Relaxed structures from a DFT study of an O vacancy near the interface of Al2O3 on Al0.25Ga0.75N(0001)

They can include metastable forms and reference structures, such as a clean host or a free molecule. Learned potentials proposed many of the starting structures, and made any amorphous part.

A periodic cell (Al71Ga56H4N75O78, charge +1, net moment 1 μB), relaxed in r2SCAN:
284
Lattice="11.4785 0 0 -0.4415 11.47 0 -0.3357 -0.4538 23.5157" pbc="T T T"
N 3.505 0.917 0.002
N 5.607 3.204 0.027
N 2.569 4.004 0.1
N 10.986 4.8 0.148
N 7.894 5.515 0.072
N 0.818 10.108 0.058
N 0.376 1.693 0.205
N 8.761 2.414 0.181
N 4.734 6.314 0.205
N 6.94 8.615 0.172
N 3.965 9.357 0.234
N 6.554 0.187 0.314
N 1.758 7.094 0.267
N 10.066 7.851 0.323
N 9.126 10.927 0.345
Al 5.196 1.474 0.726
Ga 2.19 2.196 0.734
Ga 7.395 3.742 0.707
Ga 10.507 3.013 0.786
Ga 4.346 4.492 0.773
Ga 1.26 5.267 0.812
Ga 9.607 6.016 0.835
Ga 6.571 6.784 0.777
Al 3.506 7.599 0.84
Ga 2.578 10.638 0.759
Ga 10.969 11.348 0.815
Al 8.302 0.73 0.896
Ga 0.376 8.366 0.854
Ga 8.685 9.097 0.906
Al 5.683 9.855 0.855
N 5.178 1.405 2.661
N 2.161 2.178 2.696
N 10.529 2.976 2.724
N 7.407 3.735 2.688
N 4.326 4.498 2.72
N 6.535 6.807 2.728
N 3.407 7.572 2.723
N 5.668 9.9 2.738
N 2.561 10.68 2.712
N 8.247 0.69 2.767
N 1.258 5.31 2.755
N 9.627 6.02 2.776
N 0.406 8.313 2.789
N 8.733 9.093 2.817
N 10.957 11.377 2.752
Al 6.507 0.189 3.339
Al 3.45 0.94 3.335
Ga 5.647 3.201 3.323
Ga 2.559 3.981 3.349
Ga 4.761 6.295 3.346
Ga 3.878 9.373 3.346
Ga 0.375 1.699 3.365
Ga 8.743 2.48 3.363
Ga 10.966 4.753 3.39
Ga 7.842 5.512 3.363
Al 1.694 7.053 3.375
Ga 10.081 7.815 3.39
Ga 6.958 8.587 3.405
Ga 0.817 10.121 3.398
Ga 9.17 10.894 3.397
N 6.517 0.176 5.235
N 3.403 0.895 5.247
N 0.313 1.718 5.315
N 8.782 2.475 5.314
N 5.643 3.213 5.274
N 2.542 3.974 5.294
N 10.931 4.704 5.343
N 7.811 5.544 5.31
N 4.793 6.315 5.3
N 1.665 7.034 5.269
N 10.037 7.837 5.334
N 3.839 9.386 5.292
N 0.826 10.124 5.34
N 9.171 10.835 5.346
N 6.987 8.561 5.352
Ga 8.28 0.676 5.92
Ga 5.173 1.426 5.897
Ga 2.096 2.188 5.945
Al 10.503 2.955 5.947
Ga 7.414 3.732 5.915
Ga 4.317 4.507 5.884
Ga 9.608 6.024 5.919
Al 6.527 6.804 5.904
Ga 3.427 7.58 5.913
Ga 0.349 8.323 5.938
Al 8.733 9.081 5.928
Ga 5.629 9.865 5.915
Al 2.551 10.629 5.92
Ga 11.388 -0.087 5.962
Ga 1.223 5.255 5.953
N 5.149 1.434 7.843
N 4.255 4.49 7.821
N 6.521 6.796 7.789
N 8.745 9.082 7.821
N 2.561 10.595 7.816
N -0.066 -0.062 7.92
N 8.272 0.692 7.875
N 2.045 2.218 7.92
N 10.487 2.895 7.854
N 7.43 3.69 7.865
N 1.24 5.219 7.926
N 9.612 6.004 7.859
N 3.421 7.614 7.865
N 0.341 8.305 7.886
N 5.573 9.863 7.863
Ga 5.612 3.227 8.419
Ga 4.746 6.291 8.407
Ga 6.953 8.603 8.431
Ga 6.489 0.181 8.496
Ga 3.383 0.908 8.498
Al 0.314 1.681 8.54
Al 8.737 2.432 8.453
Al 2.558 3.96 8.469
Ga 10.896 4.707 8.501
Ga 7.833 5.517 8.452
Ga 1.67 7.044 8.512
Ga 10.052 7.783 8.505
Al 3.842 9.365 8.473
Ga 0.806 10.083 8.529
Ga 9.18 10.869 8.486
N 8.751 2.439 10.336
N 5.574 3.26 10.35
N 4.747 6.264 10.327
N 2.625 3.965 10.377
N 7.803 5.523 10.4
N 6.922 8.667 10.365
N 3.83 9.392 10.374
N 9.187 10.855 10.427
N 6.434 0.184 10.461
N 3.342 0.869 10.463
N 0.268 1.672 10.496
N 10.854 4.676 10.475
N 1.675 7.013 10.493
N 10.05 7.741 10.457
N 0.844 10.029 10.493
Ga 7.38 3.7 10.863
Ga 1.212 5.182 10.884
Ga 6.487 6.837 10.94
Ga 5.095 1.501 11.005
Ga 2.065 2.21 11.044
Al 4.349 4.546 10.962
Ga 3.479 7.574 10.99
Ga 8.725 9.082 10.988
Al 5.581 9.876 10.968
Ga -0.089 -0.207 11.134
Ga 8.255 0.658 11.061
Al 10.413 2.917 11.053
Al 2.539 10.591 11.12
Ga 9.525 5.986 11.164
Ga 0.324 8.246 11.151
H 8.305 0.617 12.59
O 7.276 3.381 12.686
O 4.676 4.751 12.729
O 1.13 4.957 12.72
O 6.583 7.261 12.722
O 5.333 9.799 12.701
O 4.639 2.073 12.782
O 3.845 7.412 12.804
O 9.022 8.909 12.815
O 10.315 3.021 12.895
O -0.281 10.629 12.918
O 2.586 10.81 12.938
O 1.833 2.384 12.954
O 8.997 6.052 13.027
O 0.196 7.84 13.071
Al 5.625 3.398 13.529
Al 0.491 3.495 13.617
Al 8.125 7.595 13.556
Al 5.308 8.211 13.676
Al 8.634 2.927 13.754
Al 3.949 5.964 13.835
Al 0.817 6.335 13.78
Al 4.208 10.651 13.805
Al 10.514 9.18 13.912
Al 3.292 2.152 13.973
Al 1.033 11.166 14.108
O 8.565 1.337 14.587
O -0.369 5.304 14.633
O 5.463 0.404 14.668
O 2.367 6.146 14.682
O 6.912 8.523 14.747
O 0.231 0.838 14.82
Al 9.387 5.675 14.796
O 4.224 9.228 14.847
O 3.981 3.552 14.874
O 5.141 6.649 14.932
O 2.815 0.79 15.041
O 6.491 2.914 14.966
O 9.538 7.554 14.991
O 8.699 4.054 15.108
O 0.693 9.707 15.131
O 9.37 10.187 15.079
Al 10.009 0.453 15.164
Al 6.874 1.076 15.337
O 0.826 3.308 15.352
Al 7.899 9.56 15.826
Al 6.454 7.254 16.059
Al -0.071 4.672 16.345
Al 0.474 1.828 16.358
Al 2.335 6.334 16.445
O 7.093 10.989 16.389
Al 7.371 3.504 16.455
Al 3.963 9.071 16.535
Al 4.337 3.822 16.591
O 10.252 1.255 16.709
O 2.467 8.093 16.707
Al 3.292 0.714 16.753
O 9.676 5.685 16.766
Al 0.944 9.109 16.759
Al 9.588 7.472 16.895
O 6.844 1.815 16.994
O 0.736 6.063 16.951
O 7.946 8.199 16.985
O 5.251 8.018 17.218
O 5.95 4.382 17.251
O 3.287 5.113 17.316
O 10.773 8.754 17.276
O 3.771 10.71 17.282
O 1.596 0.842 17.447
O 3.898 2.271 17.381
O -0.095 3.296 17.541
O 8.619 3.639 17.786
Al 7.28 0.425 17.895
Al 9.73 2.306 18.012
O 1.554 9.734 18.37
Al 9.108 5.238 18.529
O 8.622 1.059 18.768
O 9.725 7.108 18.838
Al 5.069 7.63 18.941
Al 1.523 -0.144 19.038
Al 10.255 9.145 18.97
O 5.883 10.847 19.01
Al 5.972 4.634 19.064
O -0.604 10.858 19.143
Al 3.586 2.344 19.191
O 2.195 3.529 19.234
Al 2.953 5.245 19.224
Al 4.074 10.596 19.196
Al 0.345 3.397 19.347
O 4.693 5.946 19.289
O 3.741 8.762 19.276
O 8.699 10.001 19.276
O 3.325 0.549 19.368
O 10.707 4.843 19.396
O 1.713 6.555 19.371
O 10.797 1.953 19.476
Al 1.942 8.355 19.538
O 7.588 5.17 19.583
Al 9.946 0.337 19.651
O 5.039 3.228 19.655
Al -0.174 6.556 19.668
Al 7.071 9.723 19.719
O 6.483 8.115 19.791
O 0.109 8.392 19.961
O 1.58 -0.338 20.993
O 3.11 5.037 21.148
O 3.966 10.578 21.149
O 0.584 3.591 21.213
O 6.793 1.959 21.281
O 3.435 2.203 21.283
O 2.05 8.606 21.346
O 9.399 0.539 21.357
O 10.795 6.261 21.431
Al 5.381 2.905 21.535
O 8.987 3.773 21.467
O 5.864 4.741 21.477
Al 7.652 5.093 21.533
O 7.198 9.761 21.499
Al 3.152 0.374 21.585
O 8.026 6.896 21.592
O 4.832 7.588 21.581
O 10.028 9.205 21.633
Al 0.469 9.524 21.631
Al 2.274 3.582 21.745
Al 6.634 8.047 21.739
Al 8.41 2.04 21.811
Al 10.625 4.47 21.78
Al 4.505 5.843 21.863
Al 3.678 8.95 21.884
Al 9.646 7.467 22.014
Al 8.748 10.396 22.048
H 0.017 1.215 22.699
H 6.267 -0.279 22.804
H 1.385 6.664 22.762

A periodic cell (Al71Ga56H4N75O78, charge +1, net moment 1 μB), relaxed in r2SCAN:
284
Lattice="11.4785 0 0 -0.4415 11.47 0 -0.3357 -0.4538 23.5157" pbc="T T T"
N 3.51 0.921 0.025
N 5.616 3.209 0.039
N 2.573 4.013 0.115
N 10.997 4.806 0.141
N 7.899 5.521 0.072
N 0.826 10.119 0.054
N 0.383 1.7 0.211
N 8.768 2.417 0.188
N 4.744 6.322 0.176
N 6.948 8.628 0.174
N 3.971 9.369 0.231
N 6.559 0.194 0.321
N 1.765 7.101 0.265
N 10.078 7.86 0.32
N 9.135 10.934 0.346
Al 5.202 1.481 0.741
Ga 2.197 2.205 0.747
Ga 7.4 3.745 0.71
Ga 10.513 3.021 0.787
Ga 4.355 4.504 0.769
Ga 1.266 5.274 0.816
Ga 9.618 6.023 0.83
Ga 6.572 6.793 0.768
Al 3.517 7.603 0.828
Ga 2.584 10.643 0.768
Ga 10.977 11.355 0.82
Al 8.307 0.734 0.902
Ga 0.385 8.374 0.851
Ga 8.693 9.101 0.906
Al 5.688 9.863 0.858
N 5.18 1.405 2.673
N 2.163 2.179 2.709
N 10.53 2.977 2.728
N 7.41 3.735 2.694
N 4.33 4.5 2.721
N 6.537 6.807 2.724
N 3.411 7.571 2.717
N 5.67 9.901 2.743
N 2.562 10.679 2.72
N 8.249 0.689 2.774
N 1.259 5.311 2.76
N 9.629 6.02 2.773
N 0.408 8.314 2.789
N 8.736 9.092 2.819
N 10.959 11.377 2.758
Al 6.509 0.188 3.348
Al 3.452 0.939 3.344
Ga 5.648 3.203 3.328
Ga 4.764 6.295 3.348
Ga 3.88 9.371 3.349
Ga 0.375 1.7 3.371
Ga 8.744 2.479 3.369
Ga 2.563 3.984 3.352
Ga 10.967 4.754 3.394
Ga 7.843 5.513 3.362
Al 1.697 7.054 3.373
Ga 10.083 7.813 3.39
Ga 6.958 8.585 3.406
Ga 0.819 10.12 3.402
Ga 9.171 10.893 3.402
N 6.513 0.168 5.246
N 3.402 0.889 5.257
N 0.309 1.713 5.323
N 8.778 2.467 5.323
N 5.641 3.206 5.282
N 2.541 3.969 5.3
N 10.926 4.698 5.348
N 7.808 5.536 5.312
N 4.791 6.307 5.303
N 1.662 7.03 5.268
N 10.033 7.83 5.336
N 3.836 9.38 5.296
N 0.824 10.118 5.345
N 6.982 8.553 5.356
N 9.166 10.829 5.352
Ga 8.275 0.668 5.931
Ga 5.171 1.419 5.908
Ga 2.095 2.182 5.949
Ga 7.41 3.725 5.923
Ga 4.316 4.499 5.892
Ga 9.601 6.017 5.925
Al 6.524 6.794 5.909
Ga 3.424 7.573 5.912
Ga 0.344 8.316 5.94
Al 8.727 9.072 5.93
Ga 5.625 9.857 5.924
Al 2.548 10.622 5.928
Ga 11.384 -0.095 5.963
Al 10.498 2.949 5.953
Ga 1.22 5.25 5.952
N 4.253 4.474 7.832
N 6.517 6.778 7.795
N 8.734 9.067 7.824
N 2.555 10.585 7.827
N -0.077 -0.076 7.919
N 8.259 0.679 7.892
N 5.143 1.421 7.858
N 2.039 2.205 7.927
N 10.475 2.884 7.864
N 7.421 3.675 7.877
N 1.234 5.209 7.926
N 9.599 5.989 7.869
N 3.412 7.601 7.859
N 0.331 8.294 7.888
N 5.564 9.849 7.876
Ga 5.608 3.21 8.439
Ga 4.735 6.283 8.407
Ga 6.944 8.584 8.437
Ga 6.474 0.166 8.52
Ga 3.378 0.897 8.513
Al 0.306 1.664 8.533
Al 8.725 2.419 8.464
Al 2.551 3.951 8.472
Ga 10.892 4.699 8.503
Ga 7.821 5.496 8.471
Ga 1.664 7.035 8.512
Ga 10.04 7.769 8.507
Al 3.83 9.345 8.482
Ga 0.796 10.072 8.53
Ga 9.171 10.852 8.487
N 4.729 6.254 10.319
N 8.736 2.419 10.357
N 5.57 3.234 10.379
N 2.614 3.957 10.38
N 7.784 5.485 10.43
N 6.908 8.636 10.371
N 3.808 9.36 10.38
N 9.175 10.828 10.427
N 6.409 0.161 10.497
N 3.331 0.859 10.485
N 0.253 1.648 10.482
N 10.85 4.662 10.482
N 1.659 7.006 10.486
N 10.032 7.721 10.46
N 0.829 10.018 10.496
Ga 7.369 3.662 10.91
Ga 1.208 5.182 10.889
Ga 2.041 2.202 11.035
Al 10.416 2.899 11.027
Al 4.342 4.54 10.959
Ga 6.461 6.808 10.956
Ga 3.459 7.54 11.034
Ga 8.704 9.057 10.993
Al 5.56 9.834 10.976
Ga 8.244 0.624 11.063
Ga 5.069 1.491 11.063
Ga 0.308 8.234 11.139
Al 2.528 10.568 11.122
Ga -0.546 11.245 11.138
Ga 9.512 5.968 11.172
H 8.339 0.569 12.587
O 4.724 4.767 12.692
O 1.14 5.009 12.731
O 6.535 7.211 12.739
O 5.285 9.689 12.694
O 4.58 2.14 12.847
O 7.275 3.242 12.772
O 3.771 7.289 12.844
O 8.973 8.879 12.824
O 1.752 2.416 12.922
O 10.328 3.015 12.872
O -0.304 10.624 12.932
O 2.586 10.779 12.937
O 8.96 6.017 13.037
O 0.153 7.855 13.058
Al 5.639 3.454 13.503
Al 0.465 3.564 13.612
Al 8.073 7.556 13.563
Al 8.729 2.864 13.725
Al 5.212 8.105 13.691
Al 0.772 6.373 13.802
Al 4.227 10.631 13.784
Al 3.841 5.779 13.927
Al 10.48 9.148 13.893
Al 3.184 2.317 13.975
Al 1.069 11.144 14.094
O 5.662 0.383 14.47
O 8.617 1.28 14.561
O -0.418 5.277 14.61
O 2.27 6.244 14.733
O 0.289 0.81 14.841
O 3.589 3.863 14.8
Al 9.321 5.634 14.814
O 6.891 8.47 14.77
O 4.21 9.235 14.864
O 2.899 0.853 14.995
O 5.068 6.599 14.964
O 9.554 7.548 14.998
O 8.623 3.966 15.088
O 0.745 9.715 15.142
O 9.375 10.154 15.089
Al 10.084 0.406 15.167
O 5.987 3.51 15.205
Al 7.062 0.743 15.308
O 0.767 3.301 15.334
Al 7.947 9.434 15.848
Al 6.419 7.188 16.055
Al -0.086 4.665 16.339
Al 0.485 1.838 16.358
Al 4.526 3.914 16.402
O 7.138 10.876 16.437
Al 7.322 3.567 16.466
Al 2.321 6.335 16.49
Al 3.958 9.065 16.555
Al 3.326 0.766 16.718
O 10.265 1.239 16.7
O 9.662 5.634 16.743
O 6.938 1.777 16.759
O 2.462 8.097 16.773
Al 0.961 9.134 16.77
Al 9.633 7.425 16.91
O 0.715 6.037 16.993
O 7.958 8.087 17.001
O 5.258 8.008 17.221
O 3.798 10.743 17.246
O 3.991 2.335 17.257
O 3.366 5.163 17.311
O 10.784 8.758 17.272
O 1.635 0.892 17.431
O 6.024 4.476 17.419
O -0.099 3.291 17.536
O 8.608 3.63 17.79
Al 7.28 0.464 17.869
Al 9.741 2.318 17.991
O 1.57 9.781 18.374
Al 9.112 5.216 18.552
O 8.613 1.083 18.747
O 9.757 7.074 18.813
Al 5.079 7.651 18.95
Al 1.544 -0.097 19.034
Al 3.62 2.394 19.044
Al 10.278 9.175 18.959
O 5.891 10.897 18.996
O -0.589 10.888 19.13
O 2.213 3.534 19.185
Al 5.987 4.664 19.194
Al 2.98 5.254 19.193
Al 4.077 10.64 19.182
O 3.354 0.613 19.312
Al 0.365 3.392 19.341
O 3.759 8.803 19.261
O 8.709 10.018 19.253
O 10.723 4.828 19.412
O 4.698 5.985 19.378
O 1.738 6.571 19.368
O 10.798 1.958 19.463
Al 1.959 8.377 19.52
Al 9.945 0.352 19.636
O 7.638 5.178 19.643
O 5.037 3.215 19.667
Al -0.147 6.553 19.653
Al 7.077 9.762 19.715
O 6.495 8.151 19.788
O 0.12 8.403 19.942
O 1.603 -0.303 20.981
O 3.108 5.03 21.143
O 3.964 10.616 21.137
O 0.608 3.579 21.206
O 9.401 0.55 21.345
O 6.794 1.961 21.292
O 3.454 2.21 21.344
O 2.062 8.634 21.331
O 5.878 4.74 21.442
O 10.81 6.27 21.423
Al 5.358 2.881 21.538
O 9.006 3.768 21.485
O 7.211 9.788 21.496
Al 3.163 0.408 21.612
Al 7.676 5.102 21.556
O 8.037 6.919 21.604
O 4.844 7.621 21.584
O 10.044 9.222 21.622
Al 0.486 9.549 21.622
Al 6.646 8.071 21.738
Al 8.412 2.047 21.819
Al 2.294 3.577 21.759
Al 10.647 4.469 21.764
Al 4.51 5.861 21.817
Al 3.687 8.981 21.879
Al 9.664 7.479 22.009
Al 8.763 10.411 22.05
H 0.029 1.225 22.706
H 6.273 -0.265 22.812
H 1.388 6.663 22.76

A periodic cell (Al71Ga56H4N75O78), relaxed in r2SCAN:
284
Lattice="11.4785 0 0 -0.4415 11.47 0 -0.3357 -0.4538 23.5157" pbc="T T T"
N 3.525 0.901 0.005
N 5.616 3.193 0.044
N 2.573 4.002 0.115
N 10.988 4.793 0.115
N 7.888 5.506 0.07
N 0.833 10.098 0.05
N 0.386 1.687 0.201
N 8.761 2.408 0.174
N 4.74 6.301 0.204
N 6.949 8.607 0.18
N 3.979 9.343 0.246
N 6.563 0.176 0.32
N 1.764 7.087 0.27
N 10.072 7.847 0.327
N 9.138 10.92 0.343
Al 5.203 1.467 0.731
Ga 2.206 2.183 0.723
Ga 7.392 3.732 0.702
Ga 10.51 3.01 0.765
Ga 4.354 4.479 0.776
Ga 1.255 5.259 0.801
Ga 9.611 6.006 0.815
Ga 6.572 6.777 0.776
Al 3.512 7.587 0.84
Ga 0.383 8.363 0.848
Ga 2.591 10.633 0.751
Ga 10.982 11.34 0.805
Al 8.31 0.724 0.889
Ga 8.693 9.091 0.904
Al 5.693 9.847 0.861
N 5.178 1.4 2.67
N 2.161 2.174 2.696
N 10.526 2.974 2.713
N 7.406 3.733 2.692
N 4.324 4.496 2.727
N 6.532 6.804 2.732
N 3.406 7.566 2.726
N 5.669 9.898 2.746
N 2.56 10.676 2.713
N 10.957 11.374 2.749
N 8.247 0.687 2.765
N 1.251 5.308 2.752
N 9.624 6.016 2.766
N 0.404 8.312 2.788
N 8.732 9.091 2.819
Al 6.507 0.188 3.342
Al 3.447 0.937 3.335
Ga 5.645 3.199 3.324
Ga 2.554 3.979 3.343
Ga 3.875 9.371 3.344
Ga 0.372 1.698 3.357
Ga 8.742 2.479 3.359
Ga 10.96 4.75 3.383
Ga 7.84 5.509 3.36
Ga 4.759 6.292 3.35
Al 1.69 7.05 3.371
Ga 10.078 7.81 3.384
Ga 6.957 8.584 3.406
Ga 0.816 10.119 3.396
Ga 9.17 10.893 3.394
N 6.509 0.18 5.241
N 3.392 0.898 5.25
N 0.299 1.72 5.313
N 8.771 2.477 5.315
N 5.633 3.216 5.279
N 2.53 3.976 5.293
N 10.917 4.706 5.339
N 7.8 5.547 5.312
N 4.783 6.318 5.306
N 1.654 7.038 5.268
N 10.026 7.839 5.332
N 3.828 9.39 5.294
N 0.815 10.128 5.341
N 9.161 10.838 5.346
N 6.977 8.563 5.355
Ga 8.272 0.678 5.927
Ga 5.161 1.43 5.9
Ga 2.082 2.191 5.945
Al 10.49 2.958 5.948
Ga 7.402 3.735 5.918
Ga 4.305 4.509 5.886
Ga 1.209 5.258 5.947
Ga 9.596 6.028 5.922
Al 6.517 6.808 5.909
Ga 3.415 7.585 5.913
Ga 0.336 8.327 5.938
Al 8.722 9.084 5.931
Ga 5.619 9.869 5.916
Al 2.539 10.633 5.924
Ga 11.375 -0.084 5.965
N 5.127 1.445 7.848
N 4.235 4.497 7.825
N 6.505 6.808 7.795
N 8.725 9.091 7.824
N 2.542 10.605 7.822
N -0.09 -0.058 7.923
N 8.256 0.699 7.886
N 2.021 2.226 7.922
N 10.464 2.9 7.856
N 7.407 3.698 7.871
N 1.219 5.228 7.917
N 9.593 6.012 7.861
N 3.402 7.627 7.865
N 0.32 8.315 7.884
N 5.556 9.873 7.863
Ga 5.591 3.235 8.432
Ga 4.725 6.302 8.405
Ga 6.935 8.619 8.444
Ga 6.467 0.191 8.5
Ga 3.36 0.921 8.505
Al 0.287 1.684 8.544
Al 8.714 2.442 8.463
Al 2.532 3.972 8.47
Ga 10.876 4.715 8.505
Ga 7.815 5.526 8.464
Ga 1.649 7.052 8.509
Ga 10.031 7.792 8.517
Al 3.827 9.378 8.478
Ga 0.783 10.091 8.537
Ga 9.161 10.87 8.508
N 8.717 2.455 10.347
N 4.716 6.281 10.322
N 5.542 3.271 10.369
N 2.59 3.984 10.376
N 7.774 5.538 10.409
N 6.892 8.696 10.377
N 3.814 9.416 10.381
N 6.402 0.206 10.46
N 3.309 0.892 10.473
N 0.23 1.672 10.495
N 10.83 4.681 10.471
N 1.651 7.027 10.478
N 10.025 7.756 10.46
N 0.819 10.042 10.498
N 9.158 10.856 10.453
Ga 7.35 3.719 10.893
Ga 1.179 5.205 10.9
Ga 6.454 6.859 10.936
Ga 5.06 1.515 11.023
Ga 2.014 2.233 11.039
Al 4.313 4.567 10.955
Ga 3.447 7.596 10.983
Ga 8.696 9.079 11.041
Al 5.555 9.909 10.995
Ga 8.226 0.67 11.062
Al 10.386 2.926 11.059
Al 2.51 10.606 11.123
Ga -0.117 -0.211 11.172
Ga 9.507 6.001 11.186
Ga 0.303 8.256 11.162
H 8.231 0.63 12.592
O 7.232 3.39 12.72
O 4.618 4.753 12.721
O 1.056 5.006 12.727
O 6.507 7.31 12.705
O 5.31 9.927 12.747
O 3.812 7.479 12.791
O 4.628 2.003 12.858
O 1.76 2.46 12.932
O 10.268 3.009 12.894
O 8.967 8.849 12.86
O -0.317 10.615 12.949
O 2.552 10.819 12.932
O 8.985 6.045 13.021
O 0.195 7.859 13.044
Al 5.574 3.405 13.565
Al 8.036 7.517 13.593
Al 0.397 3.577 13.663
Al 5.275 8.263 13.703
Al 8.613 2.915 13.767
Al 3.898 6.018 13.805
Al 0.704 6.353 13.826
Al 4.132 10.703 13.835
Al 3.179 2.233 13.955
Al 10.47 9.107 13.968
Al 1.004 11.155 14.138
O 8.54 1.302 14.578
O 11.002 5.23 14.616
O 2.313 6.168 14.66
O 6.878 8.6 14.741
O 3.978 3.585 14.841
O 0.25 0.839 14.866
Al 9.214 5.698 14.884
O 5.084 6.692 14.903
O 4.184 9.274 14.859
O 5.296 0.409 15.013
O 2.812 0.815 15.002
O 6.451 2.862 14.994
O 9.827 7.616 15.02
O 9.369 10.209 15.097
Al 10.026 0.467 15.188
O 8.706 3.973 15.163
O 0.76 9.712 15.161
Al 6.91 1.071 15.401
O 0.843 3.317 15.37
Al 7.904 9.565 15.837
Al 6.604 7.129 15.92
Al 4.008 0.665 16.325
Al -0.119 4.682 16.338
Al 0.523 1.838 16.424
Al 2.332 6.324 16.43
O 7.09 11.002 16.399
Al 7.392 3.511 16.473
Al 4.375 3.853 16.549
Al 4.054 8.987 16.557
O 10.241 1.3 16.712
O 2.522 8.07 16.746
O 9.677 5.699 16.8
Al 1.026 9.145 16.785
O 0.722 6.075 16.904
Al 9.708 7.509 16.872
O 6.873 1.813 17.04
O 8.059 8.216 16.958
O 4.041 2.213 17.228
O 5.97 4.4 17.24
O 5.368 7.932 17.173
O 3.295 5.096 17.289
O 10.871 8.78 17.335
O 3.913 10.658 17.288
O 1.552 1.045 17.643
O -0.135 3.346 17.558
O 8.607 3.658 17.831
Al 7.323 0.415 17.935
Al 9.737 2.335 18.034
O 1.641 9.775 18.387
Al 9.12 5.267 18.553
O 8.652 1.064 18.793
O 9.779 7.12 18.87
Al 5.14 7.593 18.893
Al 1.568 -0.09 19.011
Al 3.563 2.287 18.971
Al 10.3 9.156 18.999
O 5.934 10.833 19.037
Al 5.971 4.603 19.07
O 2.227 3.515 19.185
Al 2.978 5.223 19.22
O 3.811 8.731 19.241
Al 4.117 10.578 19.198
O -0.557 10.858 19.204
Al 0.377 3.382 19.333
O 4.708 5.929 19.282
O 8.733 10.007 19.285
O 3.424 0.551 19.434
O 1.74 6.548 19.351
O 10.783 1.984 19.507
O 10.716 4.841 19.468
Al 2.001 8.356 19.523
O 4.982 3.198 19.587
O 7.579 5.183 19.593
Al 9.989 0.351 19.665
Al -0.134 6.567 19.69
Al 7.113 9.695 19.724
O 6.521 8.088 19.796
O 0.17 8.405 19.979
O 1.633 -0.333 21.006
O 3.114 5.029 21.146
O 0.626 3.579 21.205
O 4.022 10.545 21.164
O 6.778 1.962 21.267
O 2.103 8.592 21.338
O 9.404 0.537 21.367
O 3.481 2.213 21.379
Al 3.211 0.379 21.548
Al 5.329 2.867 21.5
O 8.984 3.766 21.464
O 5.853 4.7 21.452
Al 7.645 5.073 21.527
O 10.841 6.278 21.456
O 7.226 9.737 21.506
O 8.046 6.875 21.606
O 4.863 7.566 21.595
O 10.049 9.197 21.628
Al 0.516 9.526 21.605
Al 10.643 4.466 21.717
Al 6.655 8.028 21.74
Al 8.399 2.034 21.797
Al 2.305 3.562 21.757
Al 4.514 5.826 21.856
Al 3.717 8.934 21.896
Al 9.666 7.464 22.015
Al 8.771 10.387 22.042
H 0.033 1.206 22.695
H 6.266 -0.294 22.81
H 1.389 6.658 22.765
